Relaxed structures from a DFT study of the reaction OH* + H* → H2O(g) (recombinative desorption) at two neighbouring top atoms (Ga-OH and Ga-H) on otherwise H-covered GaN(0001)

They can include metastable forms and reference structures, such as a clean host or a free molecule. Learned potentials proposed many of the starting structures, and made any amorphous part.

A slab (B3F9Ga48H18N48O), relaxed in r2SCAN+rVV10 with the first 45 atoms held:
127
Lattice="11.0051 0 0 -5.5026 9.5307 0 0 0 25" pbc="T T F"
F 3.091 1.156 6
F 8.459 2.099 6
F -0.544 3.099 6
F -2.412 4.332 6
F 2.956 5.276 6
F 4.958 6.276 6
F 3.091 7.509 6
F -2.546 8.453 6
F -0.544 9.453 6
B 3.668 0 6.457
B -1.834 3.177 6.457
B 3.668 6.354 6.457
H 9.171 0 6.987
H 0.917 1.588 6.987
H 6.42 1.588 6.987
H 3.668 3.177 6.987
H 0.917 4.765 6.987
H 6.42 4.765 6.987
H -1.834 6.354 6.987
H -4.585 7.942 6.987
H 0.917 7.942 6.987
N 3.668 0 7.997
N 9.171 0 7.997
N 0.917 1.588 7.997
N 6.42 1.588 7.997
N -1.834 3.177 7.997
N 3.668 3.177 7.997
N 0.917 4.765 7.997
N 6.42 4.765 7.997
N -1.834 6.354 7.997
N 3.668 6.354 7.997
N -4.585 7.942 7.997
N 0.917 7.942 7.997
Ga 1.834 0 8.635
Ga 7.337 0 8.635
Ga -0.917 1.588 8.635
Ga 4.586 1.588 8.635
Ga 1.834 3.177 8.635
Ga 7.337 3.177 8.635
Ga -0.917 4.765 8.635
Ga 4.585 4.765 8.635
Ga -3.668 6.354 8.635
Ga 1.834 6.354 8.635
Ga -0.917 7.942 8.635
Ga 4.585 7.942 8.635
N 1.83 -0.001 10.58
N 7.337 0 10.567
N -0.916 1.584 10.579
N 4.587 1.592 10.58
N 1.834 3.177 10.567
N 7.333 3.175 10.579
N -0.916 4.769 10.579
N 4.588 4.762 10.58
N -3.668 6.355 10.565
N 1.83 6.354 10.579
N -0.914 7.939 10.58
N 4.587 7.946 10.579
Ga 3.669 0 11.225
Ga 9.17 -0.001 11.228
Ga 0.917 1.588 11.224
Ga 6.42 1.587 11.227
Ga -1.834 3.176 11.224
Ga 3.668 3.177 11.227
Ga 0.917 4.766 11.224
Ga 6.422 4.766 11.223
Ga -1.835 6.355 11.226
Ga 3.668 6.355 11.223
Ga 0.918 7.943 11.229
Ga 6.419 7.941 11.227
N 3.669 0 13.189
N 0.918 1.592 13.16
N 6.423 1.582 13.163
N -1.834 3.176 13.188
N 3.662 3.178 13.165
N 0.918 4.763 13.159
N 6.428 4.772 13.156
N -1.841 6.356 13.16
N 3.668 6.355 13.185
N 0.922 7.946 13.165
N 6.421 7.937 13.163
N 3.662 9.529 13.165
Ga 4.601 1.61 13.806
Ga 10.1 1.564 13.807
Ga 1.826 3.178 13.842
Ga 7.309 3.177 13.806
Ga 4.606 4.749 13.796
Ga -0.906 4.79 13.803
Ga 1.81 6.353 13.812
Ga -0.902 7.919 13.808
Ga 4.597 7.963 13.812
Ga -3.695 9.529 13.805
Ga 7.337 -0.001 13.858
Ga -3.668 6.355 13.854
N 4.614 4.75 15.748
N 1.811 0 15.764
N 7.336 -0.001 15.767
N 4.598 1.611 15.774
N 10.099 1.566 15.767
N 1.816 3.178 15.753
N 7.312 3.175 15.762
N -0.911 4.788 15.759
N 1.813 6.348 15.772
N -3.667 6.356 15.761
N -0.903 7.924 15.766
N 4.595 7.957 15.771
Ga 9.169 3.177 16.041
Ga 3.669 0 16.05
Ga 3.671 6.344 16.067
Ga 3.636 3.196 16.437
Ga 0.927 1.606 16.512
Ga 6.437 1.569 16.535
Ga 0.92 4.747 16.524
Ga 6.439 4.787 16.53
Ga -1.861 6.355 16.521
Ga 6.432 7.918 16.523
Ga 0.931 7.963 16.526
Ga 3.641 9.527 16.525
H 9.182 0.002 18.071
H 0.939 1.598 18.064
H 6.443 1.585 18.078
H 0.864 4.755 18.069
H 6.45 4.771 18.072
H -1.825 6.357 18.067
H 0.914 7.934 18.072
H -4.581 7.956 18.069
O 3.706 3.397 18.225
H 2.915 3.109 18.689
